Relaxed structures from a DFT study of these cases:
- a Ga vacancy with added 3 H near the interface of amorphous HfO2 on amorphous InGa3Zn2O8
- a Ga vacancy near the interface of amorphous HfO2 on amorphous InGa3Zn2O8

They can include metastable forms and reference structures, such as a clean host or a free molecule. Learned potentials proposed many of the starting structures, and made any amorphous part.

A periodic cell (Ga29H3Hf40In10O160Zn20), relaxed in r2SCAN:
262
Lattice="11 0 0 0 11 0 0 0 25.96" pbc="T T T"
O 6.385 8.38 0.043
O 1.28 1.246 0.232
Ga 1.877 9.255 0.48
Ga 0.877 4.451 0.614
O 4.319 10.966 0.63
O 4.571 5.704 0.711
O 0.747 7.825 0.684
O 3.539 8.426 0.886
Zn 4.641 1.901 0.996
In 9.356 2.551 0.952
O 10.35 5.649 0.959
O 7.777 9.969 1.426
O 7.239 5.882 1.69
Zn 7.051 0.783 1.776
O 1.939 5.495 1.788
Zn 7.173 7.969 1.835
In 9.881 9.876 1.755
O 1.099 10.226 1.851
O 10.198 0.999 2.131
Ga 1.198 1.298 2.061
O 6.152 2.641 2.057
Zn 5.744 4.612 2.097
Ga 4.493 9.747 2.088
O 0.713 3.246 2.218
Ga 0.527 6.737 2.249
O 9.253 7.74 2.216
O 3.135 1.985 2.294
Ga 8.939 5.576 2.533
In 3.487 6.808 2.463
O 8.851 3.703 2.585
Zn 2.795 3.824 2.752
O 5.266 8.063 2.837
O 5.655 0.007 3.035
O 1.683 7.809 3.175
O 4.297 5.004 3.399
O 3.313 10.038 3.486
Zn 7.444 2.856 3.607
O 10.624 5.764 3.579
Zn 3.914 0.905 3.709
Ga 1.468 9.614 3.664
O 8.062 0.989 3.872
Ga 0.305 4.087 3.884
O 10.297 9.718 3.903
O 1.212 0.781 4.017
O 8.15 6.139 4.193
In 10.079 0.861 4.375
In 9.137 7.982 4.392
Ga 6.883 10.7 4.404
O 7.198 8.909 4.504
O 2.033 4.173 4.612
Ga 5.506 7.992 4.692
O 6.402 3.753 4.888
O 3.514 7.012 4.919
O 10.368 2.937 4.974
Ga 3.507 5.182 5.157
Ga 7.167 5.287 5.454
O 1.55 9.351 5.535
O 3.934 1.352 5.599
O 5.971 6.625 5.808
In 1.782 1.06 6.006
O 6.364 0.169 6.064
Zn 5.105 2.896 6.067
Ga 2.863 8.249 6.111
O 4.654 8.963 6.228
O 9.763 7.905 6.368
O 10.677 0.273 6.511
Zn 0.005 9.317 6.715
Ga 10.526 3.398 6.766
O 4.077 4.511 6.773
Ga 4.608 10.832 6.75
O 8.135 5.108 7.01
O 10.809 5.19 7.008
O 1.125 2.571 7.264
O 2.813 10.827 7.344
Ga 9.31 6.472 7.412
Zn 5.82 7.586 7.439
O 6.282 2.478 7.491
O 9.24 2.363 7.599
O 2.18 7.597 7.706
Ga 7.003 0.743 7.757
Zn 1.167 5.946 8.041
Ga 9.921 0.711 8.204
O 8.403 10.52 8.172
O 7.585 7.503 8.355
O 5.401 10.969 8.445
In 7.737 3.641 8.546
Ga 4.349 4.78 8.64
O 0.415 9.799 8.718
O 4.668 6.804 8.808
Zn 1.962 2.609 8.901
O 10.439 6.894 8.976
Ga 2.233 10.335 8.968
O 3.811 3.06 9.22
Ga 7.85 9.114 9.244
Zn 5.296 1.853 9.324
O 6.085 4.695 9.41
H 10.142 6.061 9.432
Ga 3.003 7.499 9.427
O 7.299 1.671 9.519
O 2.532 5.592 9.522
O 9.408 4.483 9.601
O 3.493 9.274 9.784
O 2.045 0.824 9.994
O 10.014 1.03 10.055
Ga 10.899 8.657 10.073
In 6.363 6.655 10.186
H 8.932 5.044 10.261
O 6.372 8.933 10.32
O 9.121 8.734 10.575
O 1.426 3.253 10.651
O 1.439 7.799 10.659
Ga 4.96 10.09 10.72
Ga 8.306 1.298 10.949
O 4.922 0.92 11.026
H 10.849 6.085 11.099
Zn 0.64 0.399 11.219
O 8.122 6.107 11.246
Ga 2.053 4.999 11.287
In 3.26 2.077 11.395
In 10.525 3.16 11.396
O 0.144 5.296 11.557
O 8.563 2.918 11.73
O 3.538 4.082 11.899
O 5.171 6.65 11.935
O 0.134 9.66 11.925
Ga 8.835 7.603 12.069
O 7.774 0.251 12.352
Zn 7.848 4.535 12.421
Ga 1.164 8.13 12.528
O 4.688 9.607 12.498
O 10.696 1.284 12.658
Ga 4.832 5.043 12.686
O 2.126 6.353 12.838
O 2.435 0.966 12.962
O 10.471 7.328 12.982
Zn 9.639 10.653 13.008
O 6.197 3.906 13.095
Zn 5.79 8.168 13.128
O 0.788 3.676 13.312
O 7.699 7.949 13.418
Zn 3.353 10.329 13.596
O 9.194 4.859 13.777
Hf 0.196 5.52 13.817
O 2.036 8.621 14.107
Hf 6.955 0.853 14.163
Hf 1.062 1.866 14.187
O 4.367 5.186 14.522
Hf 3.211 6.883 14.719
Zn 8.324 6.646 14.759
O 8.63 10.863 14.768
O 5.152 1.825 14.864
O 4.977 7.907 14.933
O 7.627 2.525 15.105
O 10.283 2.368 15.21
Hf 5.802 3.784 15.164
O 0.464 0.048 15.288
O 1.622 5.697 15.286
O 6.06 10.499 15.349
O 3.155 10.526 15.502
O 2.265 2.511 15.637
O 7.224 5.186 15.663
O 10.149 5.813 15.712
Hf 9.128 3.972 15.756
Hf 9.744 0.697 16.147
O 7.933 7.805 16.248
Hf 1.476 9.474 16.181
Hf 4.57 0.597 16.41
Hf 6.152 8.73 16.467
O 2.67 7.649 16.59
O 10.979 8.053 16.718
O 0.066 3.89 17.083
O 5.424 3.902 17.131
Hf 0.734 6.175 17.068
Hf 1.903 3.031 17.455
O 8.449 4.216 17.633
O 5.438 7.17 17.631
O 10.14 10.275 17.556
O 6.077 1.144 17.7
O 4.82 9.771 17.713
Hf 6.828 5.588 17.829
Hf 9.135 8.411 17.801
O 9.415 1.735 17.889
O 3.551 1.77 17.932
O 2.171 9.996 17.921
O 2.287 4.951 18.001
O 7.462 9.617 17.985
Hf 3.62 8.07 18.44
O 0.998 1.559 18.544
O 8.224 6.77 18.724
Hf 5.361 2.778 18.865
Hf 10.022 3.562 18.859
O 10.75 5.697 18.858
O 1.645 7.502 19.019
Hf 10.183 0.369 19.264
Hf 6.56 10.956 19.345
Hf 2.728 0.372 19.395
O 6.098 4.725 19.468
O 10.132 8.35 19.589
O 3.828 6.466 19.738
O 7.005 2.059 19.879
Hf 1.794 5.609 19.942
O 4.71 0.875 20.023
O 0.842 3.777 20.112
O 3.363 9.394 20.084
O 8.845 4.452 20.2
O 0.841 10.688 20.236
O 8.473 10.767 20.187
O 4.199 3.39 20.429
Hf 9.472 6.406 20.441
O 9.898 2.047 20.469
Hf 0.938 8.687 20.597
O 6.229 9.708 21.003
O 2.401 1.563 21.098
Hf 4.751 5.273 21.201
O 0.41 6.682 21.279
Hf 7.681 3.24 21.373
O 8.125 7.625 21.352
Hf 0.598 2.278 21.506
O 2.651 5.481 21.759
Hf 4.42 8.962 21.88
Hf 8.195 9.563 21.879
Hf 4.245 1.958 22.009
O 6.64 4.832 22.019
O 5.367 7.116 22.035
O 10.341 9.411 21.962
O 2.33 8.322 22.128
O 9.12 5.543 22.411
O 6.241 2.079 22.51
O 4.21 10.886 22.492
O 4.269 3.946 22.909
O 0.45 3.506 23.023
Hf 7.305 6.593 22.954
O 8.66 2.784 23.063
Hf 1.646 6.641 23.124
O 0.495 0.903 23.194
O 8.772 10.707 23.542
O 7.363 8.606 23.569
Hf 10.784 10.091 23.776
O 3.26 1.68 23.945
O 0.323 8.102 23.928
Hf 9.703 4.374 23.96
O 4.399 8.874 24.006
Hf 7.044 2.112 24.423
O 0.293 5.697 24.448
O 3.196 6.358 24.378
O 5.89 5.909 24.483
Hf 3.932 10.797 24.534
O 6.104 0.212 24.609
Hf 1.383 2.202 24.581
O 8.593 6.308 24.708
Hf 4.156 4.48 24.804
O 1.962 10.072 24.81
Hf 7.576 9.936 25.2
O 8.148 3.723 25.331
O 5.412 2.945 25.365
Hf 10.28 7.231 25.409
Hf 4.747 7.421 25.369
O 10.739 3.282 25.525
O 2.364 3.84 25.5
O 9.701 9.347 25.544
Zn 7.243 5.365 25.83
O 8.079 1.111 25.948

A periodic cell (Ga29H3Hf40In10O160Zn20), relaxed in r2SCAN:
262
Lattice="11 0 0 0 11 0 0 0 25.96" pbc="T T T"
O 6.372 8.409 0.051
O 1.286 1.282 0.222
Ga 1.894 9.26 0.465
O 4.346 10.966 0.622
Ga 0.886 4.424 0.658
O 4.587 5.722 0.699
O 0.748 7.841 0.688
In 9.36 2.549 0.945
O 10.389 5.657 0.946
O 3.548 8.428 0.885
Zn 4.672 1.899 0.996
O 7.802 9.965 1.43
O 7.263 5.886 1.712
Zn 7.092 0.78 1.822
O 1.977 5.48 1.803
Zn 7.186 7.971 1.832
In 9.9 9.85 1.766
O 1.113 10.226 1.836
O 10.21 0.985 2.116
Ga 1.222 1.292 2.055
O 6.164 2.635 2.086
Zn 5.78 4.604 2.078
Ga 4.525 9.739 2.081
O 0.731 3.236 2.239
Ga 0.565 6.726 2.242
O 9.246 7.715 2.249
O 3.163 1.973 2.294
In 3.526 6.785 2.473
O 8.848 3.691 2.576
Ga 8.959 5.56 2.566
Zn 2.844 3.809 2.767
O 5.29 8.042 2.842
O 5.696 10.976 3.05
O 1.721 7.798 3.174
O 4.367 4.972 3.408
O 3.344 10.05 3.463
Zn 7.462 2.856 3.639
O 10.664 5.746 3.569
Ga 1.516 9.608 3.637
Zn 3.98 0.911 3.711
O 8.076 0.962 3.869
Ga 0.364 4.085 3.927
O 10.319 9.686 3.926
O 1.238 0.752 3.995
O 8.22 6.05 4.283
In 10.105 0.845 4.351
In 9.149 7.936 4.416
Ga 6.911 10.665 4.436
O 7.223 8.866 4.524
O 2.102 4.159 4.611
Ga 5.548 7.908 4.696
O 3.564 6.963 4.927
O 10.387 2.9 4.959
O 6.518 3.671 5.04
Ga 3.607 5.123 5.185
O 1.624 9.364 5.517
O 4.031 1.299 5.615
Ga 7.269 5.22 5.599
O 6.018 6.542 5.825
In 1.87 0.92 5.979
O 6.438 0.139 6.113
Ga 2.895 8.206 6.116
Zn 5.225 2.799 6.202
O 4.701 8.913 6.216
O 9.847 7.812 6.373
O 10.701 0.299 6.485
Zn 10.998 9.335 6.585
Ga 10.673 3.256 6.748
O 4.155 4.423 6.804
O 0.021 5.049 6.826
Ga 4.686 10.771 6.781
O 1.298 2.487 7.203
O 8.262 5.016 7.175
Ga 9.6 6.266 7.341
Zn 5.846 7.599 7.416
O 2.907 10.762 7.356
O 6.434 2.38 7.655
O 2.226 7.5 7.692
Ga 7.093 0.611 7.849
O 9.462 2.405 7.837
Zn 1.304 5.746 8.031
O 8.542 10.432 8.084
Ga 10.025 0.633 8.265
O 7.527 7.505 8.365
O 5.473 10.868 8.492
O 0.507 9.732 8.56
Ga 4.428 4.71 8.681
In 7.842 3.522 8.765
O 4.727 6.723 8.767
Zn 2.093 2.487 8.864
O 10.591 6.525 8.905
Ga 2.294 10.232 8.967
O 3.929 2.963 9.246
Ga 7.993 9.052 9.212
Zn 5.462 1.776 9.436
Ga 3.091 7.417 9.409
O 6.148 4.64 9.484
O 2.619 5.509 9.527
Ga 0.027 8.193 9.481
O 7.465 1.346 9.678
O 3.628 9.189 9.687
O 2.155 0.739 9.971
O 10.129 0.916 10.127
In 6.407 6.664 10.145
O 9.476 8.705 10.308
O 6.573 8.988 10.422
O 1.507 7.875 10.538
O 1.452 3.174 10.581
O 8.785 3.874 10.615
H 10.777 5.79 10.571
Ga 5.03 10.042 10.668
H 8.743 5.819 10.909
Ga 8.43 0.691 11.099
O 4.981 0.863 11.091
Zn 0.779 0.526 11.28
Ga 2.029 4.923 11.28
O 8.15 6.487 11.291
In 3.34 2.068 11.37
In 10.532 3.125 11.36
O 0.108 5.295 11.351
H 10.591 9.608 11.465
O 5.111 6.695 11.823
O 3.561 4.067 11.885
Ga 8.772 8.18 12.077
O 0.333 9.801 12.077
O 8.585 10.16 12.171
Zn 7.878 3.74 12.336
Ga 1.172 8.067 12.4
O 4.576 9.555 12.419
O 7.704 1.693 12.5
O 10.622 1.443 12.638
Ga 4.846 5.101 12.608
O 2.07 6.351 12.732
O 2.347 1.003 12.9
O 10.418 7.444 12.889
O 6.206 4.021 13.127
Zn 5.701 8.169 13.102
O 0.898 3.758 13.207
O 7.572 7.94 13.439
Zn 3.287 10.326 13.539
Zn 9.901 10.754 13.457
O 9.261 4.493 13.57
Hf 0.023 5.576 13.635
O 1.999 8.635 14.017
Hf 6.864 1.094 14.211
Hf 1.046 2.01 14.151
O 4.282 5.259 14.439
Hf 3.092 6.926 14.661
Zn 8.216 6.766 14.752
O 8.424 0.021 14.886
O 5.06 1.981 14.901
O 4.856 7.952 14.918
O 0.235 10.982 15.088
O 10.278 2.411 15.217
Hf 5.707 3.947 15.168
O 1.439 5.788 15.163
O 7.538 2.656 15.254
O 5.858 10.581 15.279
O 2.974 10.662 15.424
O 9.964 5.909 15.489
O 7.178 5.292 15.619
O 2.192 2.571 15.659
Hf 9.071 4.038 15.701
Hf 1.38 9.523 16.127
Hf 9.633 0.801 16.186
O 7.823 7.87 16.296
Hf 4.452 0.656 16.371
Hf 6.047 8.834 16.396
O 2.527 7.706 16.539
O 10.84 8.107 16.687
O 10.974 4.028 17.013
Hf 0.601 6.23 16.965
O 5.351 4.044 17.131
Hf 1.821 3.122 17.469
O 10.098 10.371 17.546
O 8.404 4.347 17.598
O 5.354 7.269 17.602
O 4.678 9.833 17.614
O 5.967 1.214 17.683
Hf 6.777 5.713 17.806
Hf 9.034 8.52 17.811
O 9.311 1.831 17.904
O 3.467 1.879 17.945
O 2.187 5.071 17.919
O 2.065 10.103 17.856
O 7.37 9.744 17.963
Hf 3.54 8.138 18.388
O 0.887 1.645 18.501
O 8.157 6.878 18.746
Hf 5.312 2.872 18.83
Hf 9.947 3.663 18.826
O 10.68 5.791 18.821
O 1.58 7.61 19.007
Hf 10.137 0.457 19.267
Hf 6.525 0.067 19.352
Hf 2.687 0.433 19.369
O 6.041 4.84 19.442
O 10.068 8.449 19.586
O 3.758 6.533 19.697
O 6.96 2.156 19.851
Hf 1.736 5.71 19.888
O 4.668 0.935 20.009
O 0.816 3.847 20.037
O 3.331 9.474 20.032
O 8.787 4.533 20.176
O 0.799 10.773 20.223
O 8.435 10.856 20.203
O 4.18 3.45 20.415
Hf 9.425 6.482 20.428
O 9.854 2.144 20.463
Hf 0.878 8.765 20.588
O 6.202 9.779 20.992
O 2.372 1.636 21.061
Hf 4.708 5.342 21.166
O 0.364 6.752 21.255
Hf 7.654 3.305 21.373
O 8.094 7.688 21.362
Hf 0.573 2.357 21.473
O 2.603 5.531 21.709
Hf 4.386 9.019 21.848
Hf 8.158 9.625 21.886
Hf 4.22 2.013 21.991
O 6.595 4.885 21.998
O 5.334 7.174 22.011
O 10.309 9.466 21.966
O 2.308 8.378 22.086
O 9.071 5.572 22.399
O 6.217 2.128 22.499
O 4.175 10.935 22.473
O 4.233 4 22.893
O 0.429 3.55 23.005
Hf 7.279 6.633 22.95
O 8.634 2.826 23.057
Hf 1.638 6.69 23.095
O 0.482 0.947 23.169
O 7.345 8.649 23.573
O 8.756 10.753 23.556
Hf 10.771 10.138 23.777
O 3.252 1.724 23.933
O 0.336 8.157 23.923
Hf 9.682 4.413 23.958
O 4.39 8.913 23.984
Hf 7.035 2.139 24.417
O 0.266 5.744 24.377
O 3.184 6.393 24.359
O 5.886 5.944 24.474
Hf 3.934 10.837 24.523
O 6.1 0.241 24.586
Hf 1.371 2.233 24.564
O 8.587 6.343 24.71
Hf 4.141 4.508 24.796
O 1.97 10.108 24.81
Hf 7.571 9.966 25.212
O 8.137 3.75 25.331
Hf 4.737 7.457 25.349
O 5.403 2.971 25.363
Hf 10.295 7.25 25.391
O 10.73 3.308 25.516
O 2.348 3.874 25.486
O 9.697 9.362 25.54
Zn 7.241 5.402 25.835
O 8.056 1.13 25.957

A periodic cell (Ga29H3Hf40In10O160Zn20), relaxed in r2SCAN:
262
Lattice="11 0 0 0 11 0 0 0 25.96" pbc="T T T"
O 6.372 8.398 0.051
O 1.226 1.26 0.22
Ga 1.878 9.263 0.475
Ga 0.861 4.449 0.615
O 4.32 10.959 0.629
O 4.582 5.716 0.698
O 0.702 7.867 0.709
In 9.36 2.538 0.944
O 3.534 8.418 0.881
Zn 4.646 1.894 0.985
O 10.357 5.668 0.96
O 7.784 9.971 1.431
O 7.24 5.869 1.718
Zn 7.059 0.775 1.788
O 1.949 5.482 1.776
Zn 7.168 7.969 1.84
In 9.88 9.839 1.773
O 1.104 10.225 1.862
O 10.187 0.974 2.141
Ga 1.189 1.277 2.054
O 6.154 2.615 2.072
Zn 5.762 4.582 2.075
Ga 4.503 9.724 2.081
O 0.707 3.232 2.219
Ga 0.55 6.723 2.245
O 3.126 1.958 2.281
O 9.203 7.713 2.273
In 3.517 6.772 2.441
O 8.858 3.689 2.58
Ga 8.939 5.567 2.562
Zn 2.78 3.797 2.732
O 5.276 8.032 2.845
O 5.67 10.971 3.034
O 1.721 7.782 3.171
O 4.314 4.938 3.376
O 3.33 10.023 3.481
Zn 7.464 2.836 3.615
O 10.647 5.753 3.576
Zn 3.934 0.889 3.689
Ga 1.499 9.588 3.658
O 8.06 0.956 3.898
Ga 0.298 4.064 3.889
O 10.3 9.669 3.941
O 1.21 0.751 4.027
O 8.214 6.03 4.301
In 10.081 0.822 4.374
In 9.141 7.917 4.447
Ga 6.887 10.649 4.409
O 7.209 8.855 4.525
O 2.035 4.147 4.604
Ga 5.525 7.908 4.701
O 3.573 6.937 4.908
O 10.345 2.903 4.968
O 6.452 3.686 4.951
Ga 3.553 5.098 5.135
O 1.577 9.287 5.521
O 3.953 1.305 5.586
Ga 7.214 5.197 5.573
O 6.046 6.582 5.853
In 1.809 1.054 5.999
O 6.351 0.115 6.067
Zn 5.167 2.793 6.1
Ga 2.877 8.167 6.087
O 4.661 8.893 6.225
O 9.814 7.81 6.431
O 10.686 0.283 6.544
Zn 10.993 9.322 6.628
Ga 4.593 10.758 6.731
Ga 10.539 3.318 6.758
O 4.114 4.421 6.751
O 10.785 5.116 6.978
O 1.204 2.617 7.211
O 8.115 4.989 7.205
O 2.81 10.803 7.337
Ga 9.286 6.386 7.467
Zn 5.919 7.606 7.451
O 6.312 2.367 7.557
O 9.317 2.369 7.745
O 2.213 7.462 7.675
Ga 6.984 0.59 7.799
Zn 1.287 5.746 7.867
O 8.434 10.388 8.075
Ga 9.881 0.644 8.253
O 7.699 7.476 8.386
O 5.378 10.824 8.437
Ga 4.378 4.658 8.618
O 0.491 9.606 8.61
O 4.755 6.699 8.736
In 7.745 3.452 8.752
Zn 1.91 2.446 8.908
O 10.475 6.556 9.048
Ga 2.264 10.224 8.955
O 3.772 2.956 9.197
Zn 5.282 1.752 9.308
Ga 7.99 9.091 9.315
O 2.564 5.506 9.413
Ga 3.122 7.395 9.372
O 6.069 4.56 9.472
O 7.276 1.401 9.568
Ga 0.025 8.228 9.682
O 3.582 9.17 9.687
H 10.3 6.004 9.846
O 2.033 0.699 9.982
O 9.934 0.702 10.089
In 6.406 6.559 10.152
O 6.495 8.883 10.336
O 1.333 3.099 10.648
O 8.832 3.283 10.624
O 1.532 7.847 10.64
O 9.41 8.62 10.561
Ga 5.019 10.027 10.653
O 4.877 0.847 10.98
Ga 8.255 1.295 11.104
Ga 1.949 4.853 11.088
O 8.192 5.989 11.085
Zn 0.543 0.519 11.152
In 3.267 2.054 11.374
O 0.239 5.361 11.576
H 10.458 9.442 11.562
O 5.02 6.798 11.74
In 10.528 3.305 11.794
O 3.509 4.125 11.784
Ga 8.8 7.44 11.942
Zn 7.864 4.185 12.177
O 0.19 9.744 12.154
O 8.059 10.837 12.299
O 4.703 9.565 12.431
Ga 1.35 8.126 12.481
O 7.462 2.225 12.574
Ga 4.681 5.238 12.578
O 10.744 1.404 12.707
O 2.526 0.908 12.944
O 2.172 6.47 12.948
O 6.253 4.517 13.106
O 10.481 7.403 13.063
Zn 5.828 8.159 13.059
Zn 9.75 10.756 13.245
O 7.736 7.81 13.339
O 1.151 3.608 13.441
O 9.495 4.372 13.522
Zn 3.494 10.302 13.641
Hf 0.38 5.404 13.751
H 10.259 7.944 13.839
Hf 7.119 0.913 14.038
O 2.033 8.731 14.116
Hf 1.248 1.755 14.257
O 4.226 5.278 14.462
O 5.331 2.081 14.703
Zn 8.263 6.705 14.816
Hf 3.19 7.016 14.782
O 8.609 10.712 14.842
O 4.978 7.99 14.879
Hf 5.718 4.045 15.028
O 0.365 0.015 15.173
O 1.642 5.723 15.346
O 5.869 10.658 15.308
O 8.031 2.229 15.355
O 10.604 2.41 15.368
O 10.095 5.88 15.447
O 7.333 5.149 15.549
O 3.126 10.649 15.523
O 2.589 2.378 15.66
Hf 9.218 3.958 15.714
Hf 9.607 0.855 16.122
Hf 4.484 0.979 16.199
Hf 1.419 9.586 16.196
O 7.806 7.834 16.287
Hf 6.072 8.926 16.466
O 2.612 7.776 16.611
O 10.889 8.113 16.641
O 5.434 4.015 17.03
O 0.039 4.093 17.043
Hf 0.666 6.25 17.044
Hf 1.87 3.11 17.372
O 5.375 7.234 17.545
O 10.121 10.404 17.512
O 5.919 1.24 17.633
O 8.49 4.358 17.576
Hf 6.84 5.711 17.768
Hf 9.091 8.538 17.766
O 9.372 1.853 17.913
O 4.853 9.786 17.916
O 7.457 9.787 17.879
O 2.101 10.149 17.915
O 3.502 1.959 18
O 2.243 4.997 18.012
O 0.947 1.748 18.519
Hf 3.61 8.138 18.452
O 8.201 6.894 18.718
Hf 5.328 2.909 18.805
O 10.714 5.798 18.848
Hf 10 3.665 18.853
O 1.604 7.579 18.991
Hf 6.427 0.008 19.275
Hf 10.084 0.451 19.253
Hf 2.688 0.493 19.378
O 6.05 4.869 19.38
O 10.109 8.473 19.543
O 6.939 2.136 19.815
O 3.801 6.566 19.751
Hf 1.751 5.695 19.938
O 4.653 0.933 20.029
O 3.228 9.478 20.102
O 0.751 3.897 20.176
O 8.79 4.541 20.17
O 0.771 10.831 20.22
O 8.383 10.828 20.153
O 4.23 3.463 20.427
Hf 9.447 6.494 20.425
O 9.818 2.134 20.477
Hf 0.932 8.801 20.565
O 6.167 9.748 20.961
O 2.372 1.672 21.093
Hf 4.739 5.341 21.185
Hf 7.673 3.259 21.335
O 0.387 6.788 21.255
O 8.093 7.691 21.338
Hf 0.547 2.328 21.493
O 2.627 5.541 21.744
Hf 4.371 9.016 21.863
O 10.302 9.475 21.94
Hf 8.138 9.627 21.852
Hf 4.231 2.013 21.991
O 6.635 4.875 21.964
O 5.346 7.169 22.041
O 2.293 8.389 22.137
O 9.112 5.606 22.401
O 6.234 2.116 22.491
O 4.182 10.934 22.485
O 4.258 3.996 22.9
Hf 7.289 6.633 22.939
O 8.64 2.828 23.046
O 0.423 3.527 23.035
Hf 1.626 6.699 23.108
O 0.474 0.929 23.183
O 8.735 10.75 23.535
O 7.34 8.645 23.559
Hf 10.741 10.129 23.76
O 3.248 1.72 23.947
Hf 9.681 4.408 23.948
O 0.298 8.148 23.924
O 4.389 8.912 23.992
Hf 7.036 2.14 24.41
O 0.274 5.736 24.422
O 3.174 6.389 24.375
O 5.885 5.933 24.47
Hf 3.921 10.834 24.528
O 6.089 0.245 24.603
Hf 1.362 2.22 24.569
O 8.573 6.338 24.711
Hf 4.135 4.5 24.798
O 1.965 10.096 24.817
Hf 7.559 9.958 25.199
O 8.132 3.746 25.324
Hf 4.739 7.448 25.337
O 5.4 2.968 25.367
Hf 10.268 7.251 25.395
O 10.717 3.311 25.519
O 2.345 3.856 25.494
O 9.671 9.363 25.54
Zn 7.232 5.393 25.835
O 8.064 1.127 25.943
